Relaxed structures: Fm-3m Cs2ZrCl6(100) on C2/c BiVO4(010)

1 cell of Cs2ZrCl6(100) on 2 of BiVO4(010), with [01-1] along [100]; the film is strained by −0.8% and −0.9% in the plane and +0.9% along its normal. The learned potential PET-MAD placed the film on the substrate, for up to three pairs of terminations. DFT then relaxed up to 6 Å on each side of the interface, with the rest of the substrate held and the rest of the film rigid, and the same atoms of each slab alone.

The interface (16 Bi, 24 Cl, 8 Cs, 64 O, 16 V and 4 Zr atoms), relaxed in r2SCAN+rVV10:
132
Lattice="-5.1087 5.1177 0 -5.112 -5.1177 0 0 0 60.48" pbc="T T F"
O -4.595 -1.139 7.608
O -8.204 1.145 7.604
O -3.094 1.145 7.604
O -4.593 3.979 7.608
V -8.945 0.001 8.546
V -3.835 0.001 8.546
Bi -6.381 -2.555 8.579
Bi -6.38 2.562 8.579
O -7.616 -0.827 9.432
O -2.506 -0.827 9.432
O -5.147 -4.286 9.451
O -5.145 0.831 9.451
O -5.132 -1.796 10.384
O -7.636 1.801 10.391
O -2.525 1.801 10.391
O -5.131 3.321 10.384
V -3.833 -2.56 11.286
Bi -6.386 -0.001 11.289
Bi -1.275 -0.001 11.289
V -3.831 2.557 11.286
O -4.519 -3.791 12.232
O -8.263 -1.323 12.226
O -3.153 -1.323 12.226
O -4.517 1.327 12.232
O -5.676 -1.288 13.334
O -7.1 1.288 13.334
O -1.99 1.288 13.334
O -5.674 3.829 13.334
V -6.389 -2.559 14.256
Bi -8.943 0 14.251
Bi -3.833 0 14.251
V -6.387 2.559 14.256
O -5.112 -3.282 15.172
O -7.666 -1.835 15.172
O -2.555 -1.835 15.172
O -5.11 1.835 15.172
O -5.111 -0.724 16.211
O -7.665 0.723 16.211
O -2.555 0.723 16.211
O -5.109 4.394 16.211
Bi -3.834 -2.559 17.132
V -6.388 0 17.127
V -1.278 0 17.127
Bi -3.832 2.559 17.132
O -5.676 -3.847 18.049
O -7.101 -1.271 18.049
O -1.991 -1.271 18.049
O -5.675 1.271 18.049
O -4.546 -1.271 19.117
O -8.23 1.271 19.117
O -3.12 1.271 19.117
O -4.544 3.847 19.117
Bi -6.389 -2.559 20.033
V -8.943 0 20.038
V -3.833 0 20.038
Bi -6.387 2.559 20.033
O -5.112 -4.394 20.954
O -7.666 -0.724 20.954
O -2.556 -0.723 20.954
O -5.11 0.723 20.954
O -5.111 -1.835 21.993
O -7.665 1.835 21.993
O -2.555 1.835 21.993
O -5.109 3.282 21.993
V -3.834 -2.559 22.909
Bi -6.388 0 22.914
Bi -1.278 0 22.914
V -3.832 2.559 22.909
O -4.547 -3.829 23.831
O -8.231 -1.288 23.831
O -3.12 -1.288 23.831
O -4.545 1.288 23.831
O -5.71 -1.331 24.941
O -5.689 3.801 24.93
O -7.064 1.331 24.951
O -1.961 1.325 24.955
V -6.398 -2.557 25.897
Bi -8.954 0.013 25.873
Bi -3.845 -0.032 25.885
V -6.389 2.577 25.884
O -5.102 -3.33 26.794
O -7.713 -1.803 26.79
O -2.581 -1.807 26.766
O -5.105 1.779 26.809
O -5.115 -0.857 27.694
O -5.097 4.277 27.674
O -7.771 0.818 27.794
O -2.653 0.806 27.755
V -6.397 -0.011 28.599
V -1.278 -0.003 28.596
Bi -3.889 2.533 28.561
Bi -3.908 -2.613 28.686
O -5.599 -3.95 29.508
O -7.08 -1.145 29.588
O -1.943 -1.139 29.566
O -5.595 1.11 29.551
Cl -3.672 -2.712 31.949
Cs -6.207 -0.13 32.314
Cl -6.142 -2.721 34.527
Zr -3.681 -2.718 34.511
Cl -3.661 -0.255 34.54
Cl -8.797 -0.063 34.519
Cl -6.326 2.409 34.55
Cl -3.688 -2.725 36.977
Cs -6.237 -0.163 37.145
Cs -1.125 -0.161 37.107
Cl -3.679 2.398 37.249
Cl -6.323 -2.743 39.727
Cl -8.77 -0.25 39.728
Cl -3.703 -0.073 39.727
Cl -6.149 2.416 39.726
Zr -3.681 2.397 39.727
Cl -3.679 2.397 42.206
Cs -6.237 -0.161 42.329
Cs -1.127 -0.162 42.33
Cl -3.681 -2.719 42.455
Cl -6.151 -2.702 44.934
Zr -3.682 -2.721 44.934
Cl -3.66 -0.25 44.936
Cl -8.813 -0.073 44.934
Cl -6.321 2.375 44.934
Cl -3.683 -2.724 47.412
Cs -1.126 -0.162 47.536
Cs -6.235 -0.162 47.588
Cl -3.676 2.399 47.738
Cl -6.327 -2.748 50.195
Cl -8.781 -0.259 50.205
Cl -3.689 -0.073 50.189
Cl -6.147 2.41 50.185
Zr -3.68 2.394 50.217
Cs -1.134 -0.172 52.49
Cl -3.687 2.381 52.713

The strained slab of Fm-3m Cs2ZrCl6(100) alone (24 Cl, 8 Cs and 4 Zr atoms), relaxed in r2SCAN+rVV10:
36
Lattice="-5.1087 5.1177 0 -5.112 -5.1177 0 0 0 34.56" pbc="T T F"
Cl -3.688 -2.741 6.896
Cs -6.245 -0.176 7.125
Cl -6.156 -2.728 9.418
Zr -3.689 -2.735 9.393
Cl -3.692 -0.269 9.414
Cl -8.795 -0.085 9.421
Cl -6.333 2.371 9.42
Cl -3.69 -2.734 11.872
Cs -1.135 -0.174 12.021
Cs -6.242 -0.173 12.073
Cl -3.688 2.384 12.199
Cl -6.33 -2.754 14.676
Cl -8.777 -0.261 14.678
Cl -3.71 -0.084 14.677
Cl -6.157 2.405 14.676
Zr -3.688 2.386 14.677
Cl -3.686 2.386 17.156
Cs -6.244 -0.172 17.279
Cs -1.134 -0.173 17.28
Cl -3.688 -2.73 17.405
Cl -6.158 -2.712 19.884
Zr -3.689 -2.732 19.884
Cl -3.667 -0.261 19.886
Cl -8.82 -0.084 19.884
Cl -6.328 2.364 19.884
Cl -3.69 -2.735 22.362
Cs -6.242 -0.173 22.538
Cs -1.133 -0.173 22.486
Cl -3.683 2.388 22.688
Cl -6.334 -2.759 25.145
Cl -3.696 -0.084 25.139
Cl -6.154 2.399 25.135
Cl -8.789 -0.27 25.155
Zr -3.687 2.383 25.167
Cs -1.141 -0.183 27.44
Cl -3.694 2.37 27.663

The interface (16 Bi, 24 Cl, 8 Cs, 64 O, 16 V and 4 Zr atoms), relaxed in r2SCAN+rVV10:
132
Lattice="-5.1087 5.1177 0 -5.112 -5.1177 0 0 0 60.48" pbc="T T F"
O -4.989 -1.79 7.613
O -7.814 1.825 7.584
O -2.704 1.825 7.584
O -4.987 3.327 7.613
V -3.837 -2.558 8.539
V -3.836 2.559 8.539
Bi -6.379 -0.02 8.57
Bi -1.269 -0.02 8.57
O -4.661 -3.889 9.425
O -8.112 -1.245 9.437
O -3.001 -1.245 9.437
O -4.659 1.229 9.425
O -5.63 -1.258 10.383
O -7.146 1.259 10.382
O -2.035 1.259 10.382
O -5.629 3.86 10.383
V -6.392 -2.56 11.281
Bi -8.941 0.001 11.285
Bi -3.83 0.001 11.285
V -6.391 2.558 11.281
O -5.154 -3.247 12.222
O -7.625 -1.872 12.227
O -2.515 -1.872 12.227
O -5.153 1.871 12.222
O -5.111 -0.724 13.313
O -7.665 0.723 13.313
O -2.555 0.723 13.313
O -5.109 4.394 13.313
Bi -3.834 -2.559 14.234
V -6.388 0 14.229
V -1.278 0 14.229
Bi -3.832 2.559 14.234
O -5.676 -3.847 15.151
O -7.101 -1.271 15.151
O -1.991 -1.271 15.151
O -5.675 1.271 15.151
O -4.546 -1.271 16.219
O -8.23 1.271 16.219
O -3.12 1.271 16.219
O -4.544 3.847 16.219
Bi -6.389 -2.559 17.136
V -8.943 0 17.141
V -3.833 0 17.141
Bi -6.387 2.559 17.136
O -5.112 -4.394 18.057
O -7.666 -0.724 18.057
O -2.556 -0.723 18.057
O -5.11 0.723 18.057
O -5.111 -1.835 19.096
O -7.665 1.835 19.096
O -2.555 1.835 19.096
O -5.109 3.282 19.096
V -3.834 -2.559 20.012
Bi -6.388 0 20.017
Bi -1.278 0 20.017
V -3.832 2.559 20.012
O -4.547 -3.829 20.933
O -8.231 -1.288 20.933
O -3.12 -1.288 20.933
O -4.545 1.288 20.933
O -5.676 -1.288 22.001
O -7.1 1.288 22.001
O -1.99 1.288 22.001
O -5.674 3.829 22.001
V -6.389 -2.559 22.923
Bi -8.943 0 22.918
Bi -3.833 0 22.918
V -6.387 2.559 22.923
O -5.112 -3.282 23.839
O -7.666 -1.835 23.839
O -2.555 -1.835 23.839
O -5.11 1.835 23.839
O -5.158 -0.682 24.93
O -7.627 0.693 24.949
O -2.507 0.683 24.941
O -5.146 4.417 24.917
Bi -3.866 -2.546 25.869
V -6.385 0.013 25.885
V -1.26 0.004 25.873
Bi -3.822 2.572 25.862
O -5.644 -3.813 26.753
O -7.158 -1.279 26.787
O -2.061 -1.28 26.798
O -5.643 1.324 26.781
O -4.693 -1.262 27.692
O -4.678 3.839 27.656
O -8.153 1.39 27.771
O -3.021 1.395 27.789
V -8.955 0 28.592
V -3.842 0.018 28.593
Bi -6.426 2.636 28.555
Bi -6.439 -2.462 28.676
O -7.786 -0.811 29.499
O -2.704 -0.787 29.534
O -4.987 -4.482 29.572
O -4.957 0.698 29.6
Cl -6.295 -2.513 31.947
Cs -3.724 0.027 32.304
Zr -6.305 -2.506 34.499
Cl -3.84 -2.521 34.532
Cl -6.31 -0.044 34.522
Cl -1.178 0.147 34.539
Cl -3.656 2.616 34.513
Cl -6.311 -2.501 36.968
Cs -8.86 0.052 37.091
Cs -3.752 0.055 37.128
Cl -6.306 2.611 37.239
Cl -3.667 -2.524 39.715
Cl -1.218 -0.035 39.715
Cl -6.285 0.142 39.717
Zr -6.306 2.613 39.715
Cl -3.837 2.634 39.715
Cl -6.305 2.612 42.195
Cs -8.863 0.054 42.318
Cs -3.752 0.052 42.317
Cl -6.307 -2.506 42.443
Zr -6.308 -2.505 44.922
Cl -3.838 -2.483 44.922
Cl -6.329 -0.035 44.923
Cl -1.175 0.142 44.924
Cl -3.665 2.593 44.922
Cl -6.309 -2.502 47.4
Cs -8.862 0.054 47.524
Cs -3.75 0.054 47.576
Cl -6.302 2.611 47.726
Cl -3.664 -2.518 50.173
Cl -1.205 -0.035 50.178
Cl -6.297 0.151 50.194
Zr -6.306 2.616 50.206
Cl -3.841 2.64 50.184
Cs -8.87 0.064 52.478
Cl -6.313 2.628 52.702
